Relaxed surfaces of CsN6Zr3Y2 (P-3m1)

Miller indices refer to the conventional cell with roughly a = 3.4 Å, c = 18.0 Å. A slab's termination, or an adsorbate's site, needn't be the most stable one. Unless it was free, the lattice is the bulk crystal's, which may come from another functional.

A (0001) slab (2 Cs, 12 N, 4 Y and 6 Zr atoms), relaxed in r2SCAN+rVV10 with the first 14 atoms held:
24
Lattice="3.3469 0 0 0 5.797 0 0 0 34.3514" pbc="T T F"
N 0 0 13.035
N 1.673 2.898 13.035
Y 0 1.932 14.427
Y 1.673 4.831 14.427
N 1.673 0.966 15.907
N 0 3.865 15.907
Zr 0 0 17.176
Zr 1.673 2.898 17.176
N 0 1.932 18.444
N 1.673 4.831 18.444
Y 1.673 0.966 19.924
Y 0 3.865 19.924
N 0 0 21.317
N 1.673 2.898 21.317
Cs 0 0.086 8.386
N 0 1.908 10.702
N 1.673 4.857 10.652
Zr 0 3.85 11.539
Zr 1.673 0.98 11.616
Zr 0 1.919 22.735
Zr 1.673 4.845 22.812
N 1.673 0.99 23.65
N 0 3.839 23.699
Cs 1.673 2.812 25.965

A (01-13) slab (8 Cs, 48 N, 16 Y and 24 Zr atoms), relaxed in r2SCAN+rVV10 with the first 36 atoms held:
96
Lattice="6.6938 0 0 -1.6734 19.9645 0 0 0 26.8165" pbc="T T F"
Cs 0 0 11.561
Cs 3.347 0 11.561
Zr 0 3.91 11.816
Zr 3.347 3.91 11.816
N 0 17.318 11.769
N 3.347 17.318 11.769
N 1.673 5.623 12.061
N 5.02 5.623 12.061
Y 0 7.298 12.324
Y 3.347 7.298 12.324
N 1.673 9.051 12.549
N 5.02 9.051 12.549
Zr 0 10.613 12.866
Zr 3.347 10.613 12.866
N 1.673 12.176 13.183
N 5.02 12.176 13.183
Y 0 13.929 13.408
Y 3.347 13.929 13.408
N 1.673 15.604 13.671
N 5.02 15.604 13.671
Zr 0 17.317 13.916
Zr 3.347 17.317 13.916
N 0 3.909 13.963
N 3.347 3.909 13.963
Cs 1.673 1.262 14.171
Cs 5.02 1.262 14.171
Zr 1.673 5.172 14.425
Zr 5.02 5.172 14.425
N 1.673 18.58 14.378
N 5.02 18.58 14.378
N 0 6.886 14.67
N 3.347 6.886 14.67
Y 1.673 8.56 14.933
Y 5.02 8.56 14.933
N 0 10.313 15.158
N 3.347 10.313 15.158
Cs -0.001 19.807 7.169
Y 0.001 11.769 8.118
Cs 3.347 18.517 8.496
N 1.511 13.224 8.572
N 5.186 13.224 8.571
N 0.024 1.547 8.815
N 3.323 1.543 8.82
Zr 3.346 14.639 8.938
Zr -0.001 14.822 8.977
N 1.749 16.036 9.199
N 4.945 16.036 9.199
Zr 5.02 2.637 9.288
Zr 1.674 2.689 9.335
N 0.005 4.474 9.573
N 3.342 4.475 9.568
Y 1.67 6.01 9.721
Y 5.024 5.996 9.72
N -0.001 7.835 10.07
N 3.347 7.861 10.058
Zr 1.695 9.312 10.41
Zr 5 9.309 10.409
N 0 10.912 10.386
N 3.346 10.825 10.669
Y 1.688 12.564 10.785
Y 5.005 12.563 10.784
N 3.347 14.298 11.009
N 0 14.391 11.065
Zr 1.665 16.123 11.308
Zr 5.028 16.123 11.307
N 1.672 2.647 11.416
N 5.021 2.643 11.386
Zr 1.662 11.808 15.384
Zr 5.032 11.809 15.384
N -0.001 13.446 15.844
N 3.347 13.392 15.756
Y 1.634 15.272 16.052
Y 5.062 15.284 16.055
N 0.005 16.863 16.135
Zr 1.637 18.594 16.449
Zr 5.055 18.64 16.487
N 1.656 5.273 16.574
N 5.038 5.273 16.574
N 3.345 16.749 16.597
Zr 3.347 6.503 16.804
Zr 0 6.555 16.803
N 0.019 19.761 16.946
N 3.332 19.701 16.971
Cs 0.014 2.691 17.228
N 1.679 8.145 17.229
N 5.015 8.145 17.229
Y 0.001 9.843 17.494
Y 3.347 9.781 17.496
N 1.649 11.528 17.688
N 5.046 11.529 17.689
Zr 3.347 12.981 17.81
Zr -0.001 13.158 17.916
N 1.807 14.451 18.271
N 4.886 14.453 18.272
Y 3.344 15.97 18.726
Cs 3.377 1.337 18.775

A (01-13) slab (8 Cs, 48 N, 16 Y and 24 Zr atoms), relaxed in r2SCAN+rVV10 with the first 38 atoms held:
96
Lattice="6.6938 0 0 -1.6734 19.9645 0 0 0 26.8165" pbc="T T F"
N 0 14.341 11.605
N 3.347 14.341 11.605
Zr 1.673 16.055 11.849
Zr 5.02 16.055 11.849
N 1.673 2.647 11.896
N 5.02 2.647 11.896
Cs 0 0 12.104
Cs 3.347 0 12.104
N 0 17.318 12.311
N 3.347 17.318 12.311
Zr 0 3.91 12.358
Zr 3.347 3.91 12.358
N 1.673 5.623 12.603
N 5.02 5.623 12.603
Y 0 7.298 12.866
Y 3.347 7.298 12.866
N 1.673 9.051 13.091
N 5.02 9.051 13.091
Zr 0 10.613 13.408
Zr 3.347 10.613 13.408
N 1.673 12.176 13.725
N 5.02 12.176 13.725
Y 0 13.929 13.95
Y 3.347 13.929 13.95
N 1.673 15.604 14.214
N 5.02 15.604 14.214
N 0 3.909 14.505
N 3.347 3.909 14.505
Zr 0 17.317 14.458
Zr 3.347 17.317 14.458
Cs 1.673 1.262 14.713
Cs 5.02 1.262 14.713
N 1.673 18.58 14.92
N 5.02 18.58 14.92
Zr 1.673 5.172 14.968
Zr 5.02 5.172 14.968
N 0 6.886 15.212
N 3.347 6.886 15.212
Cs 0.003 19.908 7.573
Zr -0.002 8.475 8.366
N 1.488 9.77 8.62
N 5.203 9.769 8.62
Y 3.346 11.296 8.721
Y -0.001 11.553 8.805
N 1.726 13.049 9.073
N 4.966 13.049 9.073
Cs 3.347 18.537 9.059
N 0.019 1.529 9.32
N 3.327 1.523 9.331
Zr 3.347 14.619 9.499
Zr 0 14.736 9.504
N 1.686 15.936 9.706
N 5.008 15.936 9.706
Zr 5.02 2.619 9.805
Zr 1.671 2.671 9.844
N 0.005 4.448 10.135
N 3.344 4.447 10.088
Y 5.005 5.938 10.231
Y 1.693 5.951 10.233
N -0.002 7.841 10.376
N 3.346 7.837 10.645
Zr 1.733 9.336 10.823
Zr 4.959 9.333 10.822
N 3.346 10.892 11.043
N 0 10.943 11.113
Y 1.68 12.578 11.41
Y 5.014 12.578 11.41
Y 1.667 8.649 15.406
Y 5.027 8.649 15.406
N 3.347 10.284 15.703
N 0.001 10.334 15.773
Zr 1.614 11.891 15.993
Zr 5.082 11.894 15.994
N 0 13.39 16.172
N 3.349 13.386 16.441
Y 1.653 15.276 16.583
Y 5.035 15.289 16.585
N 0.003 16.78 16.729
N 3.341 16.779 16.681
Zr 1.675 18.556 16.972
Zr 5.02 18.608 17.011
N 1.661 5.291 17.11
N 5.033 5.291 17.11
Zr 3.347 6.491 17.313
Zr 0 6.608 17.317
N 0.02 19.704 17.485
N 3.328 19.698 17.496
N 1.621 8.178 17.744
N 5.074 8.178 17.743
Cs 0 2.69 17.758
Y 3.348 9.674 18.012
Y 0.001 9.931 18.095
N 1.859 11.457 18.196
N 4.838 11.458 18.197
Zr 3.349 12.752 18.45
Cs 3.344 1.319 19.244

A (01-13) slab (4 Cs, 24 N, 8 Y and 12 Zr atoms), relaxed in r2SCAN+rVV10 with the first 20 atoms held:
48
Lattice="3.3469 0 0 -1.6734 19.9645 0 0 0 26.5913" pbc="T T F"
Zr 1.673 16.055 11.307
N 1.673 2.647 11.354
Cs 0 0 11.561
Zr 0 3.91 11.816
N 0 17.318 11.769
N 1.673 5.623 12.061
Y 0 7.298 12.324
N 1.673 9.051 12.549
Zr 0 10.613 12.866
N 1.673 12.176 13.183
Y 0 13.929 13.408
N 1.673 15.604 13.671
Zr 0 17.317 13.916
N 0 3.909 13.963
Cs 1.673 1.262 14.171
Zr 1.673 5.172 14.425
N 1.673 18.58 14.378
N 0 6.886 14.67
Y 1.673 8.56 14.933
N 0 10.313 15.158
Y 0 11.476 8.198
Cs 0 18.859 8.261
N 1.673 13.002 8.495
N 0 1.447 8.877
Zr 0 14.692 8.945
N 1.673 15.938 9.119
Zr 1.673 2.608 9.284
N 0 4.452 9.54
Y 1.673 5.958 9.699
N 0 7.832 10.062
Zr 1.673 9.258 10.324
N 0 10.9 10.52
Y 1.673 12.547 10.844
N 0 14.322 11.007
Zr 1.673 11.849 15.44
N 0 13.347 15.763
Y 1.673 15.379 16.192
N 0 16.891 16.157
Zr 1.673 18.672 16.435
N 1.673 5.24 16.576
Zr 0 6.5 16.804
N 0 19.857 16.824
N 1.673 8.107 17.202
Cs 0 2.344 17.533
Y 0 9.802 17.519
N 1.673 11.391 17.613
Zr 0 13.127 17.925
N 1.673 14.25 18.163

A (01-12) slab (4 Cs, 24 N, 8 Y and 12 Zr atoms), relaxed in r2SCAN+rVV10 with the first 22 atoms held:
48
Lattice="3.3469 0 0 0 18.8832 0 0 0 29.852" pbc="T T F"
Y 1.673 8.012 12.552
Zr 0 16.826 12.754
N 0 9.717 13.017
N 1.673 18.013 13.386
Cs 0 1.78 13.547
Zr 1.673 11.221 13.547
N 1.673 4.43 13.707
N 0 12.725 14.077
Zr 0 5.617 14.339
Y 1.673 14.43 14.542
N 1.673 7.28 14.818
N 0 16.052 15.034
Y 0 8.902 15.31
Zr 1.673 17.715 15.513
N 1.673 10.607 15.775
N 0 0.019 16.145
Cs 1.673 2.669 16.305
Zr 0 12.111 16.305
N 0 5.32 16.466
N 1.673 13.615 16.835
Zr 1.673 6.507 17.098
Y 0 15.32 17.3
N 1.673 3.018 8.291
Zr 0 4.012 8.844
N 1.673 5.737 9.457
Y 0 7.187 9.811
Cs 1.673 0.924 9.881
N 1.673 8.985 10.401
N 0 3.568 10.944
Zr 0 10.351 10.973
N 1.673 11.87 11.36
Zr 1.673 4.736 11.541
Y 0 13.546 11.824
N 0 6.458 12.063
N 1.673 15.242 12.283
N 0 8.09 17.569
N 1.673 16.875 17.789
Y 1.673 9.786 18.028
Zr 0 18.596 18.311
N 0 11.462 18.492
N 1.673 0.881 18.908
Zr 1.673 12.981 18.879
N 0 14.347 19.451
Cs 0 3.525 19.971
Y 1.673 16.145 20.041
N 0 17.596 20.395
Zr 1.673 0.437 21.008
N 0 1.431 21.561

A (01-11) slab (4 Cs, 24 N, 8 Y and 12 Zr atoms), relaxed in r2SCAN+rVV10 with the first 21 atoms held:
48
Lattice="3.3469 0 0 -1.6734 18.2036 0 0 0 29.5674" pbc="T T F"
N 0 5.706 12.582
N 1.673 11.2 12.674
N 0 16.531 12.793
Y 1.673 7.234 13.314
Cs 0 0.923 13.353
Y 0 12.815 13.392
N 1.673 3.518 13.913
N 0 8.849 14.032
N 1.673 14.344 14.124
Zr 0 4.596 14.718
Zr 1.673 10.256 14.784
Zr 0 15.915 14.85
N 1.673 6.167 15.443
N 0 11.662 15.536
N 1.673 16.993 15.654
Cs 1.673 1.385 16.214
Y 0 7.696 16.175
Y 1.673 13.277 16.254
N 0 3.98 16.775
N 1.673 9.311 16.893
N 0 14.805 16.986
N 1.673 2.644 8.421
N 0 8.292 8.688
Zr 0 3.585 9.07
Zr 1.673 9.301 9.215
Cs 1.673 0.396 9.744
N 1.673 5.198 9.898
N 0 10.892 10.02
Y 0 6.65 10.277
Y 1.673 12.377 10.558
N 0 2.941 11.109
N 1.673 8.483 11.23
N 0 13.939 11.357
Zr 1.673 4.076 11.805
Zr 0 9.812 11.961
Zr 1.673 15.33 12.204
Zr 1.673 5.168 17.343
Zr 0 10.784 17.584
Zr 1.673 16.404 17.746
N 1.673 12.068 18.242
N 0 6.607 18.257
N 0 17.49 18.497
Y 1.673 8.048 18.98
Y 0 13.758 19.116
N 1.673 15.136 19.67
Cs 0 1.77 19.885
Zr 0 16.772 20.515
N 1.673 17.689 21.187
